Relaxed structures from a DFT study of Mn on Ga's site in InGaZnO4 (P2/m); Ga and Zn ordered in rows

They can include metastable forms, forms that only their symmetry keeps from distorting, and reference structures, such as a clean host or a free molecule. Many lattices were held, and may come from another functional. Learned potentials proposed many of the starting structures, and made any amorphous part.

A supercell with the defect (23 Ga, 24 In, 1 Mn, 96 O and 24 Zn atoms, net moment 4 μB), relaxed in HSE06:
168
Lattice="-6.6269 -7.6318 8.5523 -6.6422 7.5823 -8.6074 -3.3892 -9.5682 -8.6349" pbc="T T T"
O -9.957 -2.042 -14.961
Ga -8.338 -2.949 -14.739
O -10.005 -0.07 -12.904
O -13.358 -5.811 -12.807
O -6.698 -5.786 -12.782
O -8.349 -2.934 -12.797
O -10.004 -5.776 -12.689
O -11.659 -2.929 -12.694
O -8.31 2.824 -12.671
In -11.678 -4.843 -11.69
In -8.36 -4.831 -11.675
In -10.009 -1.98 -11.716
In -6.69 -1.962 -11.671
In -8.333 0.898 -11.706
O -11.702 -6.756 -10.692
O -6.721 -3.874 -10.668
O -8.386 -1.011 -10.706
O -8.365 -6.731 -10.56
O -10.012 -3.873 -10.569
Zn -11.67 -6.741 -8.706
Zn -6.699 -3.846 -8.682
Zn -8.346 -0.997 -8.712
Ga -13.347 -9.627 -8.644
Ga -6.73 -9.598 -8.615
Ga -14.978 -6.744 -8.595
Ga -8.378 -6.736 -8.617
Zn -5.065 -6.699 -8.645
Ga -10.021 -3.875 -8.627
Ga -5.036 -0.995 -8.599
Ga -6.685 1.849 -8.601
Zn -6.645 7.545 -8.617
O -13.377 -7.748 -8.452
O -6.772 -7.717 -8.423
O -8.412 -4.851 -8.422
O -10.055 -1.991 -8.43
O -6.718 3.73 -8.391
O -9.971 -7.668 -8.323
O -11.618 -4.801 -8.323
O -4.985 -4.754 -8.313
O -6.642 -1.905 -8.309
O -8.286 0.932 -8.304
O -13.375 -9.638 -6.486
O -6.744 -9.606 -6.459
O -14.953 -6.726 -6.512
O -8.402 -6.74 -6.466
O -10.04 -3.883 -6.464
O -11.684 -1.029 -6.459
O -9.952 -9.555 -6.356
O -11.592 -6.692 -6.367
O -5.043 -6.62 -6.357
O -3.411 -3.857 -6.434
O -13.24 -3.821 -6.364
O -5.056 -1.009 -6.436
O -6.703 1.833 -6.433
O -8.36 4.669 -6.43
O -6.629 -3.795 -6.348
O -8.27 -0.956 -6.331
O -9.917 1.883 -6.327
O -4.912 4.741 -6.303
Ga -8.342 -10.531 -6.156
Ga -9.99 -7.672 -6.161
Mn -3.37 -7.658 -6.197
Ga -11.636 -4.81 -6.164
Zn -11.667 -10.553 -6.093
Zn -5.044 -10.543 -6.072
Zn -13.302 -7.696 -6.102
Zn -6.7 -7.662 -6.074
Zn -8.336 -4.804 -6.073
Ga -5.021 -4.766 -6.136
Zn -9.983 -1.949 -6.066
Ga -6.659 -1.92 -6.133
Ga -8.304 0.92 -6.126
Zn -3.346 -1.922 -6.041
Zn -4.994 0.925 -6.036
Zn -6.642 3.77 -6.041
O -8.349 -10.538 -4.216
O -9.998 -7.675 -4.22
O -11.647 -4.819 -4.222
O -5.016 -4.781 -4.194
O -13.291 -1.953 -4.204
O -6.659 -1.937 -4.191
O -8.311 0.917 -4.184
O -9.994 -13.388 -4.091
O -11.643 -10.535 -4.108
O -13.283 -7.678 -4.117
O -6.663 -7.654 -4.089
O -8.304 -4.792 -4.087
O -9.957 -1.937 -4.079
O -3.313 -1.909 -4.055
O -11.603 0.916 -4.061
O -4.962 0.942 -4.051
In -11.668 -12.448 -3.094
In -8.355 -12.438 -3.075
In -10 -9.579 -3.108
In -6.685 -9.569 -3.09
In -11.646 -6.723 -3.102
In -8.331 -6.711 -3.089
In -5.02 -6.698 -3.112
In -13.294 -3.868 -3.101
In -9.979 -3.857 -3.091
In -6.664 -3.842 -3.07
In -3.346 -3.83 -3.066
In -11.626 -1.003 -3.064
In -8.309 -0.991 -3.077
In -4.992 -0.979 -3.06
In -6.641 1.873 -3.058
In -1.673 -0.966 -3.027
In -9.962 1.861 -3.046
In -3.319 1.886 -3.027
O -11.688 -14.37 -2.081
O -6.707 -11.484 -2.087
O -8.358 -8.63 -2.095
O -10.005 -5.776 -2.094
O -3.371 -5.774 -2.101
O -11.653 -2.929 -2.088
O -5.017 -2.898 -2.065
O -6.666 -0.045 -2.063
O -10.002 -11.474 -1.983
O -11.653 -8.628 -1.989
O -4.998 -8.594 -1.988
O -13.303 -5.777 -1.993
O -6.662 -5.753 -1.966
O -8.312 -2.897 -1.958
O -9.952 -0.048 -1.951
O -8.373 -14.348 -1.934
O -1.679 -2.879 -1.929
O -3.328 -0.022 -1.923
Zn -6.677 -11.454 -0.101
Zn -8.327 -8.609 -0.11
Zn -9.974 -5.765 -0.108
Zn -3.346 -5.743 -0.106
Zn -11.619 -2.925 -0.103
Zn -4.992 -2.889 -0.078
Zn -6.638 -0.034 -0.079
Ga -10.013 -11.471 -0.042
Ga -5.019 -8.601 -0.036
Ga -6.67 -5.758 -0.023
Ga -8.316 -2.91 -0.014
Ga -1.694 -2.892 0.014
O -8.4 -12.435 0.154
O -10.047 -9.59 0.162
O -11.696 -6.745 0.156
O -5.058 -6.725 0.175
O -6.707 -3.88 0.185
O -8.348 -1.03 0.195
O -1.736 -1.011 0.215
O -6.614 -9.516 0.268
O -8.266 -6.676 0.285
O -9.91 -3.834 0.286
O -3.291 -3.817 0.299
O -11.549 -0.99 0.272
O -4.937 -0.956 0.319
O -9.962 -15.27 0.386
O -8.248 -8.569 2.247
O -6.687 -5.77 2.155
O -8.333 -2.924 2.155
O -9.896 -5.727 2.253
O -4.917 -2.847 2.276
Zn -8.32 -12.393 2.504
Ga -6.634 -9.529 2.458
Ga -8.283 -6.691 2.459
Ga -9.927 -3.85 2.46
Ga -3.314 -3.825 2.49
Zn -4.985 -6.684 2.556
Zn -6.63 -3.837 2.556
O -8.293 -6.694 4.405
In -6.634 -5.734 5.54
O -6.66 -7.644 6.556
